Relaxed structures from a DFT study of SiH3Br adsorbed on Si-terminated C54-TiSi2(111) precovered with 17.6 Si per nm²

They can include metastable forms and reference structures, such as a clean host or a free molecule. Learned potentials proposed many of the starting structures, and made any amorphous part.

A slab (BrH3Si73Ti24), relaxed in rev-vdW-DF2 with the first 30 atoms held:
101
Lattice="11.8869 0 0 -3.2621 11.4608 0 0 0 27.5" pbc="T T F"
Si 0.07 2.651 6
Si 6.014 2.651 6
Si 2.945 6.471 6
Si 8.889 6.471 6
Si -0.123 10.292 6
Si 5.82 10.292 6
Si 3.042 1.896 6.934
Si 8.986 1.896 6.934
Si -0.026 5.716 6.934
Si 5.917 5.716 6.934
Si 2.849 9.536 6.934
Si 8.792 9.536 6.934
Ti 5.072 0.384 7.256
Ti 11.016 0.384 7.256
Ti 2.004 4.204 7.256
Ti 7.947 4.204 7.256
Ti -1.065 8.024 7.256
Ti 4.879 8.024 7.256
Ti -0.968 3.448 8.19
Ti 4.975 3.448 8.19
Ti 1.907 7.269 8.19
Ti 7.85 7.269 8.19
Ti -1.162 11.089 8.19
Ti 4.782 11.089 8.19
Si 1.062 1.936 8.512
Si 7.005 1.936 8.512
Si 3.937 5.757 8.512
Si 9.88 5.757 8.512
Si 0.868 9.577 8.512
Si 6.812 9.577 8.512
Si 3.998 1.206 9.405
Si 9.949 1.215 9.431
Si 0.948 5.04 9.431
Si 6.855 5.024 9.425
Si -2.138 8.832 9.4
Si 3.795 8.855 9.418
Si 2.891 3.453 9.679
Si 8.852 3.487 9.743
Si -0.139 7.276 9.692
Si 5.743 7.284 9.705
Si 2.699 11.125 9.703
Si 8.641 11.078 9.68
Si -0.007 2.713 10.648
Si 2.874 6.533 10.618
Si 8.829 6.482 10.613
Si -0.232 10.293 10.605
Si 5.951 2.695 10.656
Si 5.704 10.317 10.656
Ti 7.731 8.761 10.948
Ti 2.007 1.122 10.993
Ti 1.808 8.852 11.038
Ti 7.965 1.194 11.081
Ti -0.991 5.026 11.123
Ti 4.887 4.978 11.069
Ti 4.857 0.377 11.93
Ti 10.893 0.381 11.94
Ti 1.916 4.209 11.918
Ti -1.202 8.008 11.88
Si 3.904 2.706 12.036
Si 6.837 6.552 12.043
Si -2.268 10.293 12.032
Si 9.907 2.746 12.143
Ti 7.85 4.187 12.072
Ti 4.755 7.994 12.053
Si 3.699 10.408 12.1
Si 0.986 6.654 12.172
Si 0.872 1.988 12.986
Si 3.47 5.94 13.146
Si 6.716 9.678 13.056
Si 6.756 1.837 13.211
Si 9.823 5.894 13.203
Si 0.475 9.588 13.155
Si 8.589 8.108 13.317
Si 2.57 0.25 13.549
Si 8.797 0.412 13.451
Si 5.686 4.223 13.529
Si 2.603 8.4 13.504
Si 0.082 4.967 13.711
Si 7.55 5.845 14.346
Si -2.981 11.038 14.302
Si 4.274 1.627 14.378
Si 3.041 3.654 14.382
Si 10.738 1.54 14.475
Si 9.225 3.492 14.469
Si 5.305 6.746 14.539
Si -0.936 7.937 14.531
Si 3.861 10.43 14.532
Si 1.463 6.702 14.865
Si 0.758 3.173 15.027
Si 5.673 8.967 15.081
Si 7.021 3.171 15.271
Si 8.146 9.056 15.472
Si 6.18 0.959 15.587
Si 9.655 5.625 15.63
Si 1.059 8.976 15.56
Si 3.486 5.596 15.718
H 0.449 0.302 17.467
Br 9.293 0.523 17.698
H -0.338 2.518 18.17
Si 11.385 1.049 18.334
H 11.53 0.651 19.759

A slab (BrH3Si73Ti24), relaxed in rev-vdW-DF2 with the first 30 atoms held:
101
Lattice="11.8869 0 0 -3.2621 11.4608 0 0 0 27.5" pbc="T T F"
Si 0.07 2.651 6
Si 6.014 2.651 6
Si 2.945 6.471 6
Si 8.889 6.471 6
Si -0.123 10.292 6
Si 5.82 10.292 6
Si 3.042 1.896 6.934
Si 8.986 1.896 6.934
Si -0.026 5.716 6.934
Si 5.917 5.716 6.934
Si 2.849 9.536 6.934
Si 8.792 9.536 6.934
Ti 5.072 0.384 7.256
Ti 11.016 0.384 7.256
Ti 2.004 4.204 7.256
Ti 7.947 4.204 7.256
Ti -1.065 8.024 7.256
Ti 4.879 8.024 7.256
Ti -0.968 3.448 8.19
Ti 4.975 3.448 8.19
Ti 1.907 7.269 8.19
Ti 7.85 7.269 8.19
Ti -1.162 11.089 8.19
Ti 4.782 11.089 8.19
Si 1.062 1.936 8.512
Si 7.005 1.936 8.512
Si 3.937 5.757 8.512
Si 9.88 5.757 8.512
Si 0.868 9.577 8.512
Si 6.812 9.577 8.512
Si 3.982 1.199 9.415
Si 9.953 1.199 9.425
Si 6.86 5.029 9.43
Si 0.946 5.052 9.412
Si -2.125 8.828 9.413
Si 3.793 8.856 9.43
Si 2.887 3.457 9.631
Si 8.838 3.473 9.725
Si -0.145 7.281 9.714
Si 5.75 7.293 9.714
Si 2.706 11.127 9.73
Si 8.656 11.069 9.691
Si 0.003 2.688 10.618
Si 5.956 2.698 10.649
Si 2.876 6.54 10.603
Si 8.815 6.486 10.619
Si -0.232 10.311 10.621
Si 5.702 10.297 10.689
Ti 1.987 1.145 11.036
Ti -1.028 4.972 11.024
Ti 7.743 8.763 10.963
Ti 7.969 1.168 11.059
Ti 4.878 4.992 11.053
Ti 1.791 8.845 11.059
Ti 1.928 4.245 11.837
Ti 10.968 0.397 11.932
Ti 4.862 0.4 11.96
Si 3.907 2.728 11.968
Ti -1.14 8.005 11.955
Si 9.896 2.713 12.052
Ti 7.815 4.161 12.071
Si 6.837 6.552 12.091
Ti 4.784 8.005 12.06
Si -2.222 10.275 12.101
Si 0.959 6.575 12.182
Si 3.685 10.388 12.197
Si 0.924 2.189 13.114
Si 9.736 5.784 13.096
Si 6.78 9.676 13.072
Si 6.833 1.843 13.188
Si 3.5 5.868 13.193
Si 0.537 9.674 13.245
Si 8.865 0.409 13.417
Si 5.561 4.169 13.446
Si 8.665 8.102 13.378
Si 2.614 8.184 13.404
Si 0.052 4.71 13.541
Si 2.619 0.38 13.567
Si 4.305 1.948 14.346
Si 10.825 1.484 14.447
Si 9.417 3.522 14.36
Si 2.654 3.728 14.42
Si 7.571 5.929 14.405
Si -0.346 7.02 14.427
Si -2.9 11.014 14.361
Si 5.332 6.756 14.608
Si 3.821 10.536 14.624
Si 5.636 9.009 15.034
Si 7.179 3.439 15.084
Si 0.438 3.24 15.402
Si 1.773 9.444 15.366
Si 6.263 1.236 15.529
Si 1.802 7.087 15.457
Si 8.084 9.067 15.489
Si 9.795 5.619 15.593
Si 3.607 5.528 15.815
Br 2.455 0.578 17.407
H 4.568 2.754 17.72
H 2.296 3.488 18.298
Si 3.302 2.399 18.417
H 3.555 2.052 19.84

A slab (BrH3Si73Ti24), relaxed in rev-vdW-DF2 with the first 30 atoms held:
101
Lattice="11.8869 0 0 -3.2621 11.4608 0 0 0 27.5" pbc="T T F"
Si 0.07 2.651 6
Si 6.014 2.651 6
Si 2.945 6.471 6
Si 8.889 6.471 6
Si -0.123 10.292 6
Si 5.82 10.292 6
Si 3.042 1.896 6.934
Si 8.986 1.896 6.934
Si -0.026 5.716 6.934
Si 5.917 5.716 6.934
Si 2.849 9.536 6.934
Si 8.792 9.536 6.934
Ti 5.072 0.384 7.256
Ti 11.016 0.384 7.256
Ti 2.004 4.204 7.256
Ti 7.947 4.204 7.256
Ti -1.065 8.024 7.256
Ti 4.879 8.024 7.256
Ti -0.968 3.448 8.19
Ti 4.975 3.448 8.19
Ti 1.907 7.269 8.19
Ti 7.85 7.269 8.19
Ti -1.162 11.089 8.19
Ti 4.782 11.089 8.19
Si 1.062 1.936 8.512
Si 7.005 1.936 8.512
Si 3.937 5.757 8.512
Si 9.88 5.757 8.512
Si 0.868 9.577 8.512
Si 6.812 9.577 8.512
Si 3.998 1.205 9.405
Si 9.95 1.214 9.432
Si 0.949 5.04 9.432
Si 6.856 5.024 9.425
Si -2.138 8.832 9.4
Si 3.796 8.855 9.418
Si 2.892 3.453 9.68
Si 8.852 3.487 9.744
Si -0.139 7.275 9.691
Si 5.742 7.284 9.705
Si 2.7 11.124 9.702
Si 8.64 11.078 9.68
Si 2.874 6.533 10.619
Si 8.829 6.482 10.613
Si -0.233 10.292 10.604
Si -0.007 2.713 10.65
Si 5.951 2.694 10.657
Si 5.703 10.318 10.659
Ti 7.73 8.761 10.947
Ti 2.007 1.123 10.992
Ti 1.808 8.851 11.037
Ti 7.965 1.194 11.081
Ti -0.991 5.026 11.121
Ti 4.886 4.978 11.068
Ti 4.855 0.377 11.925
Ti 10.894 0.382 11.941
Ti 1.916 4.208 11.919
Ti -1.201 8.009 11.878
Si 3.902 2.706 12.039
Si 6.836 6.551 12.043
Si -2.269 10.292 12.026
Si 9.907 2.746 12.145
Ti 7.85 4.186 12.073
Ti 4.755 7.996 12.053
Si 3.697 10.41 12.101
Si 0.987 6.654 12.172
Si 0.877 1.985 12.991
Si 3.479 5.936 13.148
Si 6.723 9.682 13.057
Si 6.751 1.83 13.212
Si 9.827 5.895 13.204
Si 0.478 9.586 13.154
Si 8.588 8.104 13.311
Si 2.579 0.252 13.539
Si 8.8 0.413 13.455
Si 5.683 4.224 13.521
Si 2.602 8.395 13.504
Si 0.087 4.968 13.708
Si 7.551 5.846 14.347
Si -2.965 11.037 14.296
Si 4.283 1.62 14.391
Si 3.051 3.648 14.388
Si 10.742 1.534 14.485
Si 9.239 3.499 14.469
Si 5.31 6.751 14.543
Si -0.944 7.943 14.532
Si 3.862 10.427 14.532
Si 1.466 6.7 14.866
Si 0.772 3.177 15.025
Si 5.685 8.973 15.082
Si 7.029 3.18 15.257
Si 8.169 9.056 15.47
Si 6.201 0.961 15.598
Si 9.659 5.636 15.63
Si 1.05 8.974 15.562
Si 3.49 5.595 15.717
Br 2.01 0.636 17.489
H 10.909 0.015 17.627
H -0.446 2.376 18.026
Si -0.056 0.967 18.306
H -0.003 0.708 19.769

A slab (BrH3Si73Ti24), relaxed in rev-vdW-DF2 with the first 30 atoms held:
101
Lattice="11.8869 0 0 -3.2621 11.4608 0 0 0 27.5" pbc="T T F"
Si 0.07 2.651 6
Si 6.014 2.651 6
Si 2.945 6.471 6
Si 8.889 6.471 6
Si -0.123 10.292 6
Si 5.82 10.292 6
Si 3.042 1.896 6.934
Si 8.986 1.896 6.934
Si -0.026 5.716 6.934
Si 5.917 5.716 6.934
Si 2.849 9.536 6.934
Si 8.792 9.536 6.934
Ti 5.072 0.384 7.256
Ti 11.016 0.384 7.256
Ti 2.004 4.204 7.256
Ti 7.947 4.204 7.256
Ti -1.065 8.024 7.256
Ti 4.879 8.024 7.256
Ti -0.968 3.448 8.19
Ti 4.975 3.448 8.19
Ti 1.907 7.269 8.19
Ti 7.85 7.269 8.19
Ti -1.162 11.089 8.19
Ti 4.782 11.089 8.19
Si 1.062 1.936 8.512
Si 7.005 1.936 8.512
Si 3.937 5.757 8.512
Si 9.88 5.757 8.512
Si 0.868 9.577 8.512
Si 6.812 9.577 8.512
Si 3.981 1.2 9.416
Si 9.953 1.199 9.425
Si 6.86 5.028 9.429
Si 0.947 5.052 9.412
Si -2.124 8.828 9.413
Si 3.792 8.857 9.43
Si 2.889 3.456 9.633
Si 8.838 3.473 9.724
Si -0.145 7.281 9.714
Si 5.748 7.293 9.714
Si 2.705 11.127 9.73
Si 8.656 11.069 9.692
Si 0.004 2.687 10.619
Si 5.954 2.698 10.647
Si 2.877 6.54 10.604
Si 8.815 6.487 10.617
Si -0.231 10.311 10.621
Si 5.701 10.298 10.688
Ti 1.989 1.145 11.043
Ti -1.028 4.971 11.022
Ti 7.743 8.763 10.96
Ti 7.968 1.169 11.058
Ti 4.878 4.991 11.053
Ti 1.79 8.845 11.059
Ti 1.929 4.246 11.835
Ti 10.966 0.396 11.936
Ti 4.863 0.4 11.96
Si 3.911 2.73 11.976
Ti -1.141 8.004 11.955
Si 9.897 2.713 12.053
Ti 7.817 4.162 12.066
Si 6.84 6.554 12.087
Ti 4.783 8.004 12.064
Si -2.222 10.274 12.102
Si 0.958 6.574 12.18
Si 3.685 10.388 12.196
Si 0.923 2.188 13.114
Si 9.734 5.784 13.093
Si 6.775 9.673 13.068
Si 6.832 1.844 13.187
Si 3.496 5.865 13.195
Si 0.534 9.674 13.245
Si 8.86 0.406 13.416
Si 5.575 4.178 13.447
Si 8.661 8.098 13.373
Si 2.611 8.183 13.406
Si 0.047 4.709 13.537
Si 2.62 0.374 13.584
Si 10.82 1.491 14.446
Si 4.301 1.94 14.352
Si 9.408 3.521 14.362
Si 2.658 3.727 14.411
Si 7.565 5.925 14.4
Si -0.345 7.017 14.426
Si -2.92 11.01 14.355
Si 5.322 6.739 14.623
Si 3.816 10.537 14.624
Si 5.619 8.997 15.02
Si 7.173 3.428 15.094
Si 0.447 3.243 15.398
Si 1.771 9.444 15.367
Si 6.256 1.232 15.53
Si 1.802 7.084 15.458
Si 8.064 9.058 15.479
Si 9.787 5.619 15.588
Si 3.594 5.511 15.83
H -0.902 10.197 16.818
H -2.84 11.413 17.727
Br 3.006 1.562 17.771
Si -1.399 11.091 17.901
H -1.136 10.499 19.24

A slab (BrH3Si73Ti24), relaxed in rev-vdW-DF2 with the first 30 atoms held:
101
Lattice="11.8869 0 0 -3.2621 11.4608 0 0 0 27.5" pbc="T T F"
Si 0.07 2.651 6
Si 6.014 2.651 6
Si 2.945 6.471 6
Si 8.889 6.471 6
Si -0.123 10.292 6
Si 5.82 10.292 6
Si 3.042 1.896 6.934
Si 8.986 1.896 6.934
Si -0.026 5.716 6.934
Si 5.917 5.716 6.934
Si 2.849 9.536 6.934
Si 8.792 9.536 6.934
Ti 5.072 0.384 7.256
Ti 11.016 0.384 7.256
Ti 2.004 4.204 7.256
Ti 7.947 4.204 7.256
Ti -1.065 8.024 7.256
Ti 4.879 8.024 7.256
Ti -0.968 3.448 8.19
Ti 4.975 3.448 8.19
Ti 1.907 7.269 8.19
Ti 7.85 7.269 8.19
Ti -1.162 11.089 8.19
Ti 4.782 11.089 8.19
Si 1.062 1.936 8.512
Si 7.005 1.936 8.512
Si 3.937 5.757 8.512
Si 9.88 5.757 8.512
Si 0.868 9.577 8.512
Si 6.812 9.577 8.512
Si 3.981 1.198 9.415
Si 9.954 1.199 9.425
Si 6.86 5.029 9.43
Si 0.945 5.052 9.41
Si -2.125 8.827 9.414
Si 3.792 8.857 9.43
Si 2.886 3.456 9.628
Si 8.838 3.473 9.725
Si -0.144 7.282 9.715
Si 5.749 7.293 9.716
Si 2.705 11.128 9.733
Si 8.657 11.069 9.691
Si 0.004 2.689 10.613
Si 5.956 2.698 10.648
Si 2.877 6.54 10.605
Si 8.814 6.486 10.62
Si -0.231 10.31 10.623
Si 5.703 10.297 10.689
Ti 1.987 1.143 11.035
Ti -1.027 4.972 11.021
Ti 7.744 8.762 10.963
Ti 7.971 1.169 11.06
Ti 4.878 4.991 11.054
Ti 1.791 8.845 11.06
Ti 1.925 4.247 11.831
Ti 10.966 0.397 11.931
Ti 4.86 0.401 11.968
Si 3.907 2.73 11.962
Si 9.899 2.717 12.049
Ti -1.143 8.004 11.956
Ti 7.814 4.16 12.07
Si 6.839 6.552 12.094
Ti 4.783 8.004 12.066
Si -2.222 10.277 12.107
Si 0.955 6.574 12.181
Si 3.686 10.388 12.198
Si 0.918 2.205 13.102
Si 9.741 5.776 13.1
Si 6.776 9.672 13.073
Si 6.835 1.846 13.189
Si 3.497 5.863 13.196
Si 0.531 9.674 13.245
Si 8.861 0.405 13.418
Si 8.664 8.098 13.384
Si 2.609 8.184 13.406
Si 5.563 4.171 13.451
Si 0.061 4.697 13.545
Si 2.611 0.381 13.579
Si 4.293 1.964 14.338
Si 10.834 1.499 14.427
Si 9.405 3.517 14.361
Si 2.62 3.729 14.417
Si 7.568 5.924 14.405
Si -0.347 7.018 14.425
Si -2.913 11.014 14.367
Si 5.323 6.74 14.623
Si 3.817 10.532 14.627
Si 5.622 8.998 15.029
Si 7.174 3.432 15.097
Si 0.411 3.252 15.433
Si 1.767 9.443 15.368
Si 6.244 1.234 15.52
Si 1.799 7.084 15.456
Si 8.069 9.066 15.489
Si 9.799 5.608 15.597
Si 3.588 5.511 15.826
H 0.497 0.443 17.345
Br 9.353 0.764 17.616
Si 11.441 0.744 18.457
H -0.181 2.083 19.044
H 8.226 11.142 19.496

A slab (Si72Ti24), relaxed in rev-vdW-DF2 with the first 30 atoms held:
96
Lattice="11.8869 0 0 -3.2621 11.4608 0 0 0 27.5" pbc="T T F"
Si 0.07 2.651 6
Si 6.014 2.651 6
Si 2.945 6.471 6
Si 8.889 6.471 6
Si -0.123 10.292 6
Si 5.82 10.292 6
Si 3.042 1.896 6.934
Si 8.986 1.896 6.934
Si -0.026 5.716 6.934
Si 5.917 5.716 6.934
Si 2.849 9.536 6.934
Si 8.792 9.536 6.934
Ti 5.072 0.384 7.256
Ti 11.016 0.384 7.256
Ti 2.004 4.204 7.256
Ti 7.947 4.204 7.256
Ti -1.065 8.024 7.256
Ti 4.879 8.024 7.256
Ti -0.968 3.448 8.19
Ti 4.975 3.448 8.19
Ti 1.907 7.269 8.19
Ti 7.85 7.269 8.19
Ti -1.162 11.089 8.19
Ti 4.782 11.089 8.19
Si 1.062 1.936 8.512
Si 7.005 1.936 8.512
Si 3.937 5.757 8.512
Si 9.88 5.757 8.512
Si 0.868 9.577 8.512
Si 6.812 9.577 8.512
Si 3.981 1.198 9.416
Si 9.953 1.199 9.425
Si 6.861 5.029 9.43
Si 0.946 5.052 9.411
Si -2.125 8.828 9.414
Si 3.793 8.857 9.43
Si 2.887 3.457 9.63
Si 8.838 3.472 9.725
Si -0.145 7.281 9.714
Si 5.75 7.293 9.714
Si 2.706 11.127 9.73
Si 8.657 11.069 9.692
Si 0.002 2.687 10.616
Si 5.957 2.698 10.648
Si 2.877 6.54 10.603
Si 8.815 6.487 10.619
Si -0.233 10.31 10.622
Si 5.701 10.298 10.689
Ti 1.988 1.145 11.041
Ti -1.028 4.971 11.022
Ti 7.744 8.764 10.962
Ti 7.969 1.169 11.061
Ti 4.878 4.991 11.053
Ti 1.791 8.845 11.057
Ti 1.927 4.246 11.832
Ti 10.968 0.396 11.934
Ti 4.861 0.401 11.959
Si 3.906 2.729 11.965
Ti -1.141 8.004 11.955
Si 9.898 2.713 12.053
Ti 7.816 4.16 12.069
Si 6.839 6.553 12.091
Ti 4.783 8.004 12.06
Si -2.22 10.275 12.109
Si 0.957 6.574 12.18
Si 3.684 10.388 12.2
Si 0.923 2.193 13.111
Si 9.738 5.783 13.096
Si 6.777 9.672 13.074
Si 6.832 1.841 13.191
Si 3.497 5.868 13.194
Si 0.536 9.674 13.241
Si 8.864 0.404 13.418
Si 5.566 4.175 13.445
Si 8.663 8.1 13.377
Si 2.612 8.185 13.402
Si 0.055 4.705 13.544
Si 2.624 0.379 13.581
Si 4.319 1.946 14.34
Si 10.826 1.486 14.443
Si 9.421 3.524 14.359
Si 2.66 3.724 14.409
Si 7.568 5.929 14.405
Si -0.342 7.017 14.424
Si -2.904 11.011 14.37
Si 5.327 6.749 14.615
Si 3.819 10.536 14.628
Si 5.629 9.004 15.034
Si 7.183 3.439 15.081
Si 0.45 3.235 15.403
Si 1.771 9.441 15.365
Si 6.273 1.238 15.538
Si 1.806 7.083 15.454
Si 8.078 9.058 15.487
Si 9.796 5.62 15.592
Si 3.603 5.514 15.82
